Relaxed structures: K3Ag3Sb2

In K3Ag3Sb2, a fraction x of the K atoms was replaced by Rb. Every composition used one cell of 8 atoms with 3 of these sites, and the atoms and the lattice relaxed.

K3Ag3Sb2 (R-3m), relaxed in r2SCAN+D3(BJ) (VASP):
{"group": "R-3m", "cell": {"a": 6.074, "c": 22.523}, "sites": [["Ag", "9d", 0, 0.5, 0.5], ["K", "3a", 0, 0, 0], ["K", "6c", 0, 0, 0.4133], ["Sb", "6c", 0, 0, 0.2587]]}

K3Ag3Sb2 (R-3m), relaxed in rev-vdW-DF2 (CP2K):
{"group": "R-3m", "cell": {"a": 6.154, "c": 22.745}, "sites": [["Ag", "9d", 0, 0.5, 0.5], ["K", "3a", 0, 0, 0], ["K", "6c", 0, 0, 0.4152], ["Sb", "6c", 0, 0, 0.2607]]}

RbK2Ag3Sb2 (R-3m), relaxed in r2SCAN+D3(BJ) (VASP):
{"group": "R-3m", "cell": {"a": 6.126, "c": 22.655}, "sites": [["Ag", "9d", 0, 0.5, 0.5], ["K", "6c", 0, 0, 0.4134], ["Rb", "3a", 0, 0, 0], ["Sb", "6c", 0, 0, 0.2574]]}

RbK2Ag3Sb2 (R-3m), relaxed in rev-vdW-DF2 (CP2K):
{"group": "R-3m", "cell": {"a": 6.206, "c": 22.845}, "sites": [["Ag", "9d", 0, 0.5, 0.5], ["K", "6c", 0, 0, 0.4155], ["Rb", "3a", 0, 0, 0], ["Sb", "6c", 0, 0, 0.2595]]}

KRb2Ag3Sb2 (R-3m), relaxed in r2SCAN+D3(BJ) (VASP):
{"group": "R-3m", "cell": {"a": 6.272, "c": 22.686}, "sites": [["Ag", "9d", 0, 0.5, 0.5], ["K", "3a", 0, 0, 0], ["Rb", "6c", 0, 0, 0.4137], ["Sb", "6c", 0, 0, 0.2556]]}

KRb2Ag3Sb2 (R-3m), relaxed in rev-vdW-DF2 (CP2K):
{"group": "R-3m", "cell": {"a": 6.345, "c": 22.94}, "sites": [["Ag", "9d", 0, 0.5, 0.5], ["K", "3a", 0, 0, 0], ["Rb", "6c", 0, 0, 0.4149], ["Sb", "6c", 0, 0, 0.2575]]}

Rb3Ag3Sb2 (R-3m), relaxed in r2SCAN+D3(BJ) (VASP):
{"group": "R-3m", "cell": {"a": 6.316, "c": 22.79}, "sites": [["Ag", "9d", 0, 0.5, 0.5], ["Rb", "3a", 0, 0, 0], ["Rb", "6c", 0, 0, 0.4136], ["Sb", "6c", 0, 0, 0.2545]]}

Rb3Ag3Sb2 (R-3m), relaxed in rev-vdW-DF2 (CP2K):
{"group": "R-3m", "cell": {"a": 6.39, "c": 23.009}, "sites": [["Ag", "9d", 0, 0.5, 0.5], ["Rb", "3a", 0, 0, 0], ["Rb", "6c", 0, 0, 0.4151], ["Sb", "6c", 0, 0, 0.2566]]}
